Relaxed structures from a DFT study of an adlayer of NiCp on Al/Ni-terminated NiAl(110)

They can include metastable forms and reference structures, such as a clean host or a free molecule. Learned potentials proposed many of the starting structures, and made any amorphous part.

A slab (Al56C10H10Ni58), relaxed in rev-vdW-DF2 with the first 56 atoms held:
134
Lattice="14.112 0 0 -4.704 11.6418 0 0 0 25" pbc="T T F"
Ni 0 0 6
Ni 7.056 0 6
Al 4.704 0.832 6
Al 11.76 0.832 6
Ni 2.352 1.663 6
Ni 9.408 1.663 6
Al 0 2.495 6
Al 7.056 2.495 6
Ni 4.704 3.326 6
Ni 11.76 3.326 6
Al 2.352 4.158 6
Al 9.408 4.158 6
Ni 0 4.989 6
Ni 7.056 4.989 6
Al -2.352 5.821 6
Al 4.704 5.821 6
Ni 2.352 6.652 6
Ni 9.408 6.652 6
Al 0 7.484 6
Al 7.056 7.484 6
Ni -2.352 8.316 6
Ni 4.704 8.316 6
Al 2.352 9.147 6
Al 9.408 9.147 6
Ni 0 9.979 6
Ni 7.056 9.979 6
Al -2.352 10.81 6
Al 4.704 10.81 6
Ni 3.528 0 8.037
Ni 10.584 0 8.037
Al 1.176 0.832 8.037
Al 8.232 0.832 8.037
Ni 5.88 1.663 8.037
Ni 12.936 1.663 8.037
Al 3.528 2.495 8.037
Al 10.584 2.495 8.037
Ni 1.176 3.326 8.037
Ni 8.232 3.326 8.037
Al -1.176 4.158 8.037
Al 5.88 4.158 8.037
Ni 3.528 4.989 8.037
Ni 10.584 4.989 8.037
Al 1.176 5.821 8.037
Al 8.232 5.821 8.037
Ni -1.176 6.652 8.037
Ni 5.88 6.652 8.037
Al 3.528 7.484 8.037
Al 10.584 7.484 8.037
Ni 1.176 8.316 8.037
Ni 8.232 8.316 8.037
Al -1.176 9.147 8.037
Al 5.88 9.147 8.037
Ni -3.528 9.979 8.037
Ni 3.528 9.979 8.037
Al 1.176 10.81 8.037
Al 8.232 10.81 8.037
Al 4.73 0.848 10.039
Al 11.786 0.848 10.039
Ni 4.72 3.34 10.037
Ni 11.776 3.341 10.037
Ni 0 4.99 10.045
Ni 7.056 4.989 10.045
Ni 2.335 6.639 10.037
Ni 9.392 6.639 10.037
Al 2.325 9.132 10.039
Al 9.382 9.132 10.039
Ni 0.026 0.004 10.053
Ni 7.083 0.004 10.053
Ni 2.354 1.653 10.062
Ni 9.41 1.653 10.062
Al 0.018 2.497 10.059
Al 7.074 2.496 10.059
Al 2.356 4.153 10.071
Al 9.412 4.152 10.071
Al 4.699 5.827 10.071
Al 11.755 5.827 10.071
Al -0.019 7.483 10.059
Al 7.037 7.483 10.059
Ni -2.355 8.327 10.062
Ni 4.701 8.326 10.063
Ni -0.027 9.975 10.053
Ni 7.029 9.975 10.053
Al -2.352 10.811 10.124
Al 4.704 10.81 10.124
Ni 3.66 0.1 11.996
Ni 10.715 0.102 11.996
Ni 5.942 1.679 11.981
Ni 12.996 1.68 11.98
Ni 1.181 3.305 11.995
Ni 8.236 3.303 11.995
Ni 3.527 4.99 12
Ni 10.584 4.99 11.999
Ni -1.181 6.677 11.995
Ni 5.875 6.676 11.995
Ni 1.113 8.301 11.981
Ni 8.171 8.3 11.981
Ni -3.66 9.877 11.996
Ni 3.396 9.879 11.996
Al 3.562 2.522 12.18
Al 10.617 2.523 12.179
Al -1.165 4.17 12.201
Al 5.891 4.169 12.201
Al 1.164 5.811 12.201
Al 8.221 5.81 12.201
Al 3.493 7.457 12.18
Al 10.551 7.457 12.179
Al 1.176 10.811 12.162
Al 8.232 10.811 12.164
Al 1.219 0.789 12.28
Al 8.277 0.786 12.284
Al -1.222 9.194 12.285
Al 5.836 9.191 12.282
Ni -2.359 10.82 13.784
Ni 4.708 10.806 13.784
C 10.159 0.144 15.497
C 8.729 0.204 15.494
C 2.376 0.38 15.517
H 10.834 0.996 15.484
H 8.128 1.111 15.506
H 2.393 1.468 15.533
H 4.604 8.53 15.548
H -1.023 8.919 15.518
H 10.38 8.964 15.499
C 4.648 9.617 15.526
C -3.079 9.833 15.505
C -1.648 9.81 15.501
H 6.859 10.03 15.54
H 2.483 10.205 15.504
C 5.84 10.411 15.521
C 3.529 10.503 15.508
C -3.499 11.198 15.519
C -1.186 11.164 15.504
H -0.148 11.49 15.497
H -4.527 11.554 15.535

A slab (Al56C15H15Ni59), relaxed in rev-vdW-DF2 with the first 56 atoms held:
145
Lattice="14.112 0 0 -4.704 11.6418 0 0 0 25" pbc="T T F"
Ni 0 0 6
Ni 7.056 0 6
Al 4.704 0.832 6
Al 11.76 0.832 6
Ni 2.352 1.663 6
Ni 9.408 1.663 6
Al 0 2.495 6
Al 7.056 2.495 6
Ni 4.704 3.326 6
Ni 11.76 3.326 6
Al 2.352 4.158 6
Al 9.408 4.158 6
Ni 0 4.989 6
Ni 7.056 4.989 6
Al -2.352 5.821 6
Al 4.704 5.821 6
Ni 2.352 6.652 6
Ni 9.408 6.652 6
Al 0 7.484 6
Al 7.056 7.484 6
Ni -2.352 8.316 6
Ni 4.704 8.316 6
Al 2.352 9.147 6
Al 9.408 9.147 6
Ni 0 9.979 6
Ni 7.056 9.979 6
Al -2.352 10.81 6
Al 4.704 10.81 6
Ni 3.528 0 8.037
Ni 10.584 0 8.037
Al 1.176 0.832 8.037
Al 8.232 0.832 8.037
Ni 5.88 1.663 8.037
Ni 12.936 1.663 8.037
Al 3.528 2.495 8.037
Al 10.584 2.495 8.037
Ni 1.176 3.326 8.037
Ni 8.232 3.326 8.037
Al -1.176 4.158 8.037
Al 5.88 4.158 8.037
Ni 3.528 4.989 8.037
Ni 10.584 4.989 8.037
Al 1.176 5.821 8.037
Al 8.232 5.821 8.037
Ni -1.176 6.652 8.037
Ni 5.88 6.652 8.037
Al 3.528 7.484 8.037
Al 10.584 7.484 8.037
Ni 1.176 8.316 8.037
Ni 8.232 8.316 8.037
Al -1.176 9.147 8.037
Al 5.88 9.147 8.037
Ni -3.528 9.979 8.037
Ni 3.528 9.979 8.037
Al 1.176 10.81 8.037
Al 8.232 10.81 8.037
Al 4.694 0.807 10.035
Ni 2.362 1.655 10.031
Al 0.026 2.506 10.027
Al 9.431 4.171 10.037
Ni 0.006 4.986 10.025
Al -2.352 5.818 10.049
Ni 9.412 6.67 10.039
Al -0.023 7.468 10.029
Ni -2.375 8.314 10.037
Al 4.7 10.821 10.023
Ni 7.049 0.002 10.088
Al 11.761 0.838 10.103
Ni 9.412 1.677 10.091
Al 7.066 2.491 10.138
Ni 4.72 3.321 10.06
Ni 11.766 3.315 10.059
Al 2.364 4.158 10.055
Ni 7.054 4.984 10.063
Al 4.706 5.817 10.062
Ni 2.362 6.657 10.059
Al 7.054 7.489 10.066
Ni 4.684 8.306 10.053
Al 2.342 9.148 10.111
Al 9.4 9.157 10.063
Ni 0.002 9.967 10.063
Ni 7.068 9.995 10.059
Al -2.359 10.802 10.058
Ni 9.4 11.64 10.061
Ni 5.739 1.521 12.007
Ni 13.068 1.746 11.972
Ni 1.204 3.331 11.979
Ni 8.423 3.428 12.018
Ni 3.541 4.992 11.981
Ni 10.622 4.992 11.983
Ni -1.206 6.635 11.978
Ni 5.861 6.641 11.981
Ni 1.037 8.214 11.983
Ni 8.236 8.346 11.991
Ni -3.551 9.985 11.989
Ni 3.605 10.079 11.995
Ni -1.176 11.604 11.982
Ni 5.767 11.615 11.999
Al 1.214 0.825 12.175
Al 3.511 2.488 12.181
Al 5.909 4.123 12.215
Al -1.151 4.179 12.183
Al 1.172 5.788 12.173
Al 8.247 5.865 12.172
Al 10.576 7.485 12.207
Al -1.225 9.133 12.185
Al 5.882 9.134 12.162
Al 8.169 0.928 12.324
Al 10.669 2.456 12.328
Al 3.504 7.515 12.255
Al 1.189 10.716 12.318
Al 8.204 10.85 12.259
Ni 11.859 0.803 13.807
Ni 6.981 2.601 13.778
Ni 2.361 9.06 13.797
H 6.358 5.129 15.097
H 4.526 3.141 15.239
H 0.187 0.236 15.267
C 6.57 4.075 15.267
H 3.126 6.679 15.283
H 0.525 7.436 15.31
C 13.243 0.467 15.385
C 5.602 3.025 15.351
C 2.757 7.698 15.379
C 1.383 8.096 15.407
H 7.587 10.072 15.407
C 12.674 1.77 15.505
H -0.889 2.709 15.484
C 7.861 3.501 15.477
H 8.803 4.044 15.471
C 3.559 8.873 15.531
C 7.476 11.153 15.455
C 10.955 0.228 15.617
C 6.291 1.806 15.615
H 4.647 8.903 15.551
C 1.336 9.513 15.584
H 5.826 0.832 15.736
C 11.26 1.626 15.655
C 7.689 2.1 15.701
C 2.682 9.992 15.658
H 0.43 10.11 15.666
H 5.267 11.418 15.699
H 10.554 2.439 15.798
H 2.982 11.025 15.794
H 8.481 1.396 15.932

A slab (Al56C15H15Ni59), relaxed in rev-vdW-DF2 with the first 56 atoms held:
145
Lattice="14.112 0 0 -4.704 11.6418 0 0 0 25" pbc="T T F"
Ni 0 0 6
Ni 7.056 0 6
Al 4.704 0.832 6
Al 11.76 0.832 6
Ni 2.352 1.663 6
Ni 9.408 1.663 6
Al 0 2.495 6
Al 7.056 2.495 6
Ni 4.704 3.326 6
Ni 11.76 3.326 6
Al 2.352 4.158 6
Al 9.408 4.158 6
Ni 0 4.989 6
Ni 7.056 4.989 6
Al -2.352 5.821 6
Al 4.704 5.821 6
Ni 2.352 6.652 6
Ni 9.408 6.652 6
Al 0 7.484 6
Al 7.056 7.484 6
Ni -2.352 8.316 6
Ni 4.704 8.316 6
Al 2.352 9.147 6
Al 9.408 9.147 6
Ni 0 9.979 6
Ni 7.056 9.979 6
Al -2.352 10.81 6
Al 4.704 10.81 6
Ni 3.528 0 8.037
Ni 10.584 0 8.037
Al 1.176 0.832 8.037
Al 8.232 0.832 8.037
Ni 5.88 1.663 8.037
Ni 12.936 1.663 8.037
Al 3.528 2.495 8.037
Al 10.584 2.495 8.037
Ni 1.176 3.326 8.037
Ni 8.232 3.326 8.037
Al -1.176 4.158 8.037
Al 5.88 4.158 8.037
Ni 3.528 4.989 8.037
Ni 10.584 4.989 8.037
Al 1.176 5.821 8.037
Al 8.232 5.821 8.037
Ni -1.176 6.652 8.037
Ni 5.88 6.652 8.037
Al 3.528 7.484 8.037
Al 10.584 7.484 8.037
Ni 1.176 8.316 8.037
Ni 8.232 8.316 8.037
Al -1.176 9.147 8.037
Al 5.88 9.147 8.037
Ni -3.528 9.979 8.037
Ni 3.528 9.979 8.037
Al 1.176 10.81 8.037
Al 8.232 10.81 8.037
Ni 7.036 0 10.036
Ni 2.348 1.657 10.032
Al -0.004 2.508 10.033
Al 9.393 4.136 10.045
Al 2.337 4.151 10.03
Ni 2.381 6.658 10.05
Al 0.026 7.506 10.03
Al 7.079 7.495 10.034
Ni 4.693 8.285 10.05
Al 2.356 9.145 10.043
Ni 0.009 9.998 10.038
Ni 7.077 10 10.047
Al 4.682 10.787 10.027
Ni 14.103 0.002 10.06
Al 4.697 0.84 10.068
Al 11.758 0.842 10.133
Ni 9.408 1.653 10.066
Al 7.045 2.493 10.063
Ni 4.709 3.333 10.065
Ni 11.752 3.328 10.09
Ni -0.024 4.998 10.054
Ni 7.04 4.978 10.059
Al 4.708 5.811 10.116
Al 11.759 5.817 10.132
Ni 9.434 6.653 10.052
Ni -2.353 8.311 10.061
Al 9.421 9.153 10.053
Al -2.35 10.812 10.067
Ni 3.531 0.007 12
Ni 5.866 1.689 11.996
Ni 13.067 1.8 12.026
Ni 1.144 3.344 11.965
Ni 8.203 3.3 11.989
Ni 10.461 4.847 12.019
Ni 3.404 4.894 11.998
Ni 6.012 6.724 11.989
Ni -1.03 6.775 11.988
Ni 1.236 8.338 11.976
Ni 8.28 8.343 11.969
Ni 3.498 9.928 11.974
Ni -3.541 9.972 11.984
Ni 5.714 11.538 11.985
Al 5.891 9.134 12.144
Al 1.196 0.833 12.188
Al 8.177 0.813 12.186
Al 3.501 2.476 12.185
Al 1.185 5.834 12.163
Al 8.247 5.819 12.166
Al 10.614 7.45 12.245
Al -1.153 9.19 12.171
Al 1.177 10.82 12.208
Al 8.217 10.855 12.239
Al 10.602 2.401 12.31
Al 5.849 4.194 12.289
Al -1.214 4.252 12.313
Al 3.567 7.433 12.286
Ni 11.77 0.733 13.773
Ni 4.705 5.822 13.792
Ni -2.37 5.914 13.783
H -2.962 8.365 15.232
H 7.503 9.888 15.213
C -2.678 7.321 15.348
H -0.434 7.405 15.307
C 7.292 10.949 15.336
H 5.045 11.029 15.32
C -1.342 6.814 15.401
C 5.997 11.548 15.404
H -0.062 0.213 15.47
C 12.971 0.346 15.477
H 3.587 3.818 15.526
H 6.28 4.116 15.523
C 4.125 4.763 15.524
C 5.548 4.92 15.509
C 3.536 6.063 15.534
C 10.538 6.215 15.502
C 5.834 6.322 15.505
H 9.452 6.269 15.507
H 6.822 6.775 15.487
C 4.593 7.029 15.523
H 4.47 8.11 15.539
C 10.873 1.312 15.592
C 12.279 1.583 15.634
C -1.411 5.4 15.593
H 2.471 6.283 15.552
H 10.066 2.033 15.704
H -0.558 4.733 15.694
C 11.318 5.031 15.653
H 12.746 2.553 15.769
H 10.924 4.032 15.797

A slab (Al56C15H15Ni59), relaxed in rev-vdW-DF2 with the first 56 atoms held:
145
Lattice="14.112 0 0 -4.704 11.6418 0 0 0 25" pbc="T T F"
Ni 0 0 6
Ni 7.056 0 6
Al 4.704 0.832 6
Al 11.76 0.832 6
Ni 2.352 1.663 6
Ni 9.408 1.663 6
Al 0 2.495 6
Al 7.056 2.495 6
Ni 4.704 3.326 6
Ni 11.76 3.326 6
Al 2.352 4.158 6
Al 9.408 4.158 6
Ni 0 4.989 6
Ni 7.056 4.989 6
Al -2.352 5.821 6
Al 4.704 5.821 6
Ni 2.352 6.652 6
Ni 9.408 6.652 6
Al 0 7.484 6
Al 7.056 7.484 6
Ni -2.352 8.316 6
Ni 4.704 8.316 6
Al 2.352 9.147 6
Al 9.408 9.147 6
Ni 0 9.979 6
Ni 7.056 9.979 6
Al -2.352 10.81 6
Al 4.704 10.81 6
Ni 3.528 0 8.037
Ni 10.584 0 8.037
Al 1.176 0.832 8.037
Al 8.232 0.832 8.037
Ni 5.88 1.663 8.037
Ni 12.936 1.663 8.037
Al 3.528 2.495 8.037
Al 10.584 2.495 8.037
Ni 1.176 3.326 8.037
Ni 8.232 3.326 8.037
Al -1.176 4.158 8.037
Al 5.88 4.158 8.037
Ni 3.528 4.989 8.037
Ni 10.584 4.989 8.037
Al 1.176 5.821 8.037
Al 8.232 5.821 8.037
Ni -1.176 6.652 8.037
Ni 5.88 6.652 8.037
Al 3.528 7.484 8.037
Al 10.584 7.484 8.037
Ni 1.176 8.316 8.037
Ni 8.232 8.316 8.037
Al -1.176 9.147 8.037
Al 5.88 9.147 8.037
Ni -3.528 9.979 8.037
Ni 3.528 9.979 8.037
Al 1.176 10.81 8.037
Al 8.232 10.81 8.037
Al 11.786 0.839 10.031
Al 7.081 2.508 10.034
Ni 11.767 3.32 10.025
Al 9.409 4.153 10.048
Ni 7.062 5.005 10.039
Al 11.735 5.802 10.025
Ni 9.384 6.65 10.038
Al 2.347 9.154 10.021
Al -2.358 10.785 10.04
Ni -4.693 11.631 10.031
Ni 7.062 0.012 10.089
Al 4.716 0.825 10.136
Ni 9.415 1.65 10.061
Ni 2.37 1.655 10.063
Al 0.013 2.491 10.055
Ni 4.704 3.318 10.062
Al 2.355 4.152 10.062
Ni 0.009 4.991 10.056
Al 4.703 5.824 10.066
Ni 2.334 6.64 10.053
Al -0.009 7.482 10.111
Al 7.048 7.493 10.063
Ni -2.35 8.302 10.062
Ni 4.716 8.33 10.058
Al 9.402 9.138 10.059
Ni -0.006 9.979 10.091
Ni 7.048 9.975 10.063
Al 4.706 10.815 10.104
Ni 10.717 0.076 11.978
Ni 12.965 1.666 11.98
Ni 6.07 1.761 12.011
Ni 1.19 3.324 11.979
Ni 8.272 3.327 11.981
Ni 3.513 4.972 11.981
Ni 10.555 4.97 11.977
Ni -1.322 6.545 11.978
Ni 5.886 6.681 11.992
Ni 8.208 8.318 11.99
Ni 1.253 8.411 11.996
Ni -3.522 9.937 11.984
Ni 3.412 9.945 11.995
Ni -1.304 11.502 12.014
Al 1.161 0.819 12.18
Al 3.559 2.455 12.218
Al 10.611 2.513 12.184
Al -1.178 4.123 12.174
Al 5.896 4.197 12.171
Al 1.156 5.843 12.247
Al 8.225 5.819 12.208
Al 3.534 7.468 12.161
Al 10.535 7.469 12.184
Al 8.275 10.8 12.175
Al 8.314 0.79 12.323
Al -1.16 9.047 12.317
Al 5.851 9.187 12.265
Al 1.119 10.905 12.332
Ni 4.652 0.949 13.79
Ni 0.006 7.365 13.787
Ni 4.775 10.778 13.809
H 2.535 2.499 15.077
H 5.067 3.449 15.213
H 11.635 0.326 15.302
C 3.431 1.908 15.257
C 4.768 2.411 15.34
H -0.175 4.905 15.31
H 6.779 9.262 15.276
C -0.086 5.985 15.4
H 2.14 6.301 15.421
C 5.942 9.95 15.38
C 6.024 11.377 15.408
C 3.476 0.499 15.493
H -2.225 6.661 15.469
C 1.138 6.724 15.456
C -1.167 6.913 15.489
C 4.568 9.585 15.544
H -2.084 11.47 15.495
C 9.409 0.252 15.596
C 5.636 1.318 15.631
C 0.811 8.109 15.577
C -0.616 8.227 15.605
H 4.179 8.569 15.567
H 1.532 8.919 15.631
C 4.837 0.136 15.733
H 9.147 1.305 15.679
H -1.188 9.145 15.716
C 3.806 10.784 15.679
H 6.712 1.386 15.762
H 2.733 10.844 15.826
H 0.486 10.784 15.989

A slab (Al56C15H15Ni59), relaxed in rev-vdW-DF2 with the first 56 atoms held:
145
Lattice="14.112 0 0 -4.704 11.6418 0 0 0 25" pbc="T T F"
Ni 0 0 6
Ni 7.056 0 6
Al 4.704 0.832 6
Al 11.76 0.832 6
Ni 2.352 1.663 6
Ni 9.408 1.663 6
Al 0 2.495 6
Al 7.056 2.495 6
Ni 4.704 3.326 6
Ni 11.76 3.326 6
Al 2.352 4.158 6
Al 9.408 4.158 6
Ni 0 4.989 6
Ni 7.056 4.989 6
Al -2.352 5.821 6
Al 4.704 5.821 6
Ni 2.352 6.652 6
Ni 9.408 6.652 6
Al 0 7.484 6
Al 7.056 7.484 6
Ni -2.352 8.316 6
Ni 4.704 8.316 6
Al 2.352 9.147 6
Al 9.408 9.147 6
Ni 0 9.979 6
Ni 7.056 9.979 6
Al -2.352 10.81 6
Al 4.704 10.81 6
Ni 3.528 0 8.037
Ni 10.584 0 8.037
Al 1.176 0.832 8.037
Al 8.232 0.832 8.037
Ni 5.88 1.663 8.037
Ni 12.936 1.663 8.037
Al 3.528 2.495 8.037
Al 10.584 2.495 8.037
Ni 1.176 3.326 8.037
Ni 8.232 3.326 8.037
Al -1.176 4.158 8.037
Al 5.88 4.158 8.037
Ni 3.528 4.989 8.037
Ni 10.584 4.989 8.037
Al 1.176 5.821 8.037
Al 8.232 5.821 8.037
Ni -1.176 6.652 8.037
Ni 5.88 6.652 8.037
Al 3.528 7.484 8.037
Al 10.584 7.484 8.037
Ni 1.176 8.316 8.037
Ni 8.232 8.316 8.037
Al -1.176 9.147 8.037
Al 5.88 9.147 8.037
Ni -3.528 9.979 8.037
Ni 3.528 9.979 8.037
Al 1.176 10.81 8.037
Al 8.232 10.81 8.037
Ni 7.035 0 10.036
Ni 2.347 1.658 10.032
Al -0.004 2.509 10.033
Al 9.393 4.137 10.045
Al 2.337 4.152 10.031
Ni 2.382 6.658 10.05
Al 0.026 7.506 10.03
Al 7.079 7.496 10.034
Ni 4.693 8.286 10.049
Al 2.356 9.145 10.043
Ni 0.009 9.999 10.037
Ni 7.076 10.001 10.048
Al 4.682 10.787 10.027
Ni 14.102 0.003 10.06
Al 4.697 0.84 10.068
Al 11.757 0.844 10.134
Ni 9.408 1.653 10.066
Al 7.045 2.493 10.063
Ni 4.709 3.333 10.066
Ni 11.752 3.33 10.091
Ni -0.025 4.999 10.054
Ni 7.04 4.979 10.059
Al 4.709 5.812 10.116
Al 11.758 5.818 10.131
Ni 9.433 6.654 10.052
Ni -2.354 8.312 10.061
Al 9.42 9.154 10.053
Al -2.351 10.812 10.067
Ni 3.531 0.008 11.999
Ni 5.865 1.688 11.996
Ni 13.067 1.802 12.026
Ni 1.142 3.345 11.965
Ni 8.202 3.3 11.988
Ni 3.404 4.897 11.997
Ni 10.461 4.85 12.02
Ni 6.012 6.726 11.99
Ni -1.031 6.776 11.987
Ni 1.235 8.338 11.976
Ni 8.279 8.345 11.969
Ni 3.497 9.928 11.974
Ni -3.542 9.974 11.984
Ni 5.714 11.539 11.986
Al 5.889 9.134 12.145
Al 1.195 0.835 12.188
Al 8.177 0.814 12.186
Al 3.499 2.477 12.184
Al 1.183 5.835 12.162
Al 8.245 5.819 12.168
Al 10.612 7.453 12.242
Al -1.153 9.191 12.17
Al 1.176 10.821 12.207
Al 8.215 10.857 12.242
Al 10.601 2.404 12.307
Al 5.849 4.194 12.288
Al -1.216 4.254 12.317
Al 3.567 7.432 12.287
Ni 11.767 0.742 13.773
Ni 4.713 5.819 13.792
Ni -2.373 5.924 13.784
H -2.828 8.414 15.213
H 7.629 9.931 15.228
H -0.367 7.297 15.328
C -2.611 7.355 15.339
H 5.104 10.924 15.298
C 7.353 10.978 15.343
H 2.776 4.497 15.446
C -1.312 6.766 15.412
C 6.023 11.499 15.392
H -0.061 0.363 15.5
C 12.966 0.431 15.493
H 5.325 3.589 15.524
C 5.018 4.632 15.512
C 3.671 5.112 15.484
C 5.889 5.768 15.547
C 10.535 6.31 15.485
H 9.455 6.437 15.476
C 3.709 6.542 15.507
C 5.082 6.945 15.544
H 2.848 7.206 15.515
C 10.812 1.271 15.579
C 12.199 1.624 15.639
C -1.473 5.36 15.61
H 6.975 5.736 15.574
H 5.446 7.97 15.569
H 9.965 1.946 15.676
H -0.662 4.645 15.728
C 11.235 5.079 15.651
H 12.604 2.62 15.779
H 10.775 4.105 15.791

A slab (Al56C20H20Ni60), relaxed in rev-vdW-DF2 with the first 56 atoms held:
156
Lattice="14.112 0 0 -4.704 11.6418 0 0 0 25" pbc="T T F"
Ni 0 0 6
Ni 7.056 0 6
Al 4.704 0.832 6
Al 11.76 0.832 6
Ni 2.352 1.663 6
Ni 9.408 1.663 6
Al 0 2.495 6
Al 7.056 2.495 6
Ni 4.704 3.326 6
Ni 11.76 3.326 6
Al 2.352 4.158 6
Al 9.408 4.158 6
Ni 0 4.989 6
Ni 7.056 4.989 6
Al -2.352 5.821 6
Al 4.704 5.821 6
Ni 2.352 6.652 6
Ni 9.408 6.652 6
Al 0 7.484 6
Al 7.056 7.484 6
Ni -2.352 8.316 6
Ni 4.704 8.316 6
Al 2.352 9.147 6
Al 9.408 9.147 6
Ni 0 9.979 6
Ni 7.056 9.979 6
Al -2.352 10.81 6
Al 4.704 10.81 6
Ni 3.528 0 8.037
Ni 10.584 0 8.037
Al 1.176 0.832 8.037
Al 8.232 0.832 8.037
Ni 5.88 1.663 8.037
Ni 12.936 1.663 8.037
Al 3.528 2.495 8.037
Al 10.584 2.495 8.037
Ni 1.176 3.326 8.037
Ni 8.232 3.326 8.037
Al -1.176 4.158 8.037
Al 5.88 4.158 8.037
Ni 3.528 4.989 8.037
Ni 10.584 4.989 8.037
Al 1.176 5.821 8.037
Al 8.232 5.821 8.037
Ni -1.176 6.652 8.037
Ni 5.88 6.652 8.037
Al 3.528 7.484 8.037
Al 10.584 7.484 8.037
Ni 1.176 8.316 8.037
Ni 8.232 8.316 8.037
Al -1.176 9.147 8.037
Al 5.88 9.147 8.037
Ni -3.528 9.979 8.037
Ni 3.528 9.979 8.037
Al 1.176 10.81 8.037
Al 8.232 10.81 8.037
Ni 7.027 -0.001 10.049
Ni 14.082 0 10.05
Al 0.003 2.507 10.037
Al 7.06 2.507 10.037
Al 2.348 4.146 10.037
Al 9.404 4.146 10.037
Ni 2.381 6.653 10.05
Ni 9.436 6.654 10.049
Al 0.023 7.501 10.025
Al 7.078 7.501 10.027
Ni -2.366 8.292 10.047
Ni 4.689 8.29 10.047
Al 2.352 9.147 10.038
Al 9.408 9.148 10.038
Ni 0.014 10.003 10.047
Ni 7.07 10.005 10.047
Al -2.375 10.794 10.026
Al 4.681 10.794 10.026
Al 4.7 0.845 10.125
Al 11.756 0.846 10.124
Ni 2.365 1.662 10.059
Ni 9.421 1.662 10.059
Ni 4.704 3.326 10.092
Ni 11.76 3.327 10.092
Ni -0.013 4.992 10.059
Ni 7.042 4.991 10.059
Al 4.707 5.807 10.124
Al 11.764 5.809 10.125
Ni 5.995 1.8 12.02
Ni 13.049 1.801 12.02
Ni 1.175 3.327 11.974
Ni 8.231 3.327 11.974
Ni 3.413 4.853 12.02
Ni 10.467 4.854 12.02
Ni -1.026 6.748 11.983
Ni 6.025 6.746 11.984
Ni 1.223 8.348 11.965
Ni 8.278 8.35 11.966
Ni -3.576 9.948 11.966
Ni 3.481 9.946 11.965
Ni -1.326 11.548 11.983
Ni 5.733 11.55 11.983
Al -1.177 9.148 12.137
Al 5.879 9.148 12.135
Al 1.152 0.825 12.167
Al 8.21 0.825 12.166
Al 1.199 5.828 12.167
Al 8.253 5.83 12.166
Al 3.553 7.442 12.246
Al 10.608 7.444 12.243
Al 1.151 10.852 12.242
Al 8.205 10.855 12.247
Al 3.553 2.408 12.318
Al 10.607 2.411 12.318
Al -1.202 4.246 12.317
Al 5.855 4.244 12.319
Ni 4.723 0.736 13.787
Ni 11.774 0.747 13.792
Ni -2.371 5.919 13.788
Ni 4.685 5.91 13.792
H 3.965 8.346 15.213
H -2.85 8.397 15.232
H 0.48 9.898 15.233
H 7.73 9.941 15.22
C 4.296 7.317 15.342
H 6.537 7.495 15.325
H 5.178 10.855 15.332
C 7.424 10.978 15.346
C -1.33 6.752 15.438
C 5.652 6.87 15.415
C -2.63 7.338 15.354
H -0.385 7.285 15.368
H -1.974 11.033 15.376
C 0.269 10.958 15.355
C 6.08 11.458 15.419
C -1.024 11.557 15.441
H 7.029 0.224 15.451
H -0.02 0.426 15.488
C 5.95 0.356 15.475
C 13.004 0.458 15.497
H 2.36 6.181 15.488
C 3.447 6.175 15.496
C 10.516 6.29 15.478
H 9.435 6.412 15.457
C 10.827 1.23 15.619
C 3.854 1.323 15.62
C 5.261 1.594 15.637
C 11.217 5.059 15.64
C -1.49 5.343 15.618
C 5.643 5.456 15.619
C 12.203 1.625 15.665
H 9.964 1.881 15.735
H 3.049 2.043 15.74
H -0.678 4.63 15.737
H 6.521 4.825 15.736
C 4.277 5.029 15.668
H 5.731 2.566 15.756
H 12.579 2.631 15.812
H 3.924 4.015 15.82
H 10.758 4.083 15.762
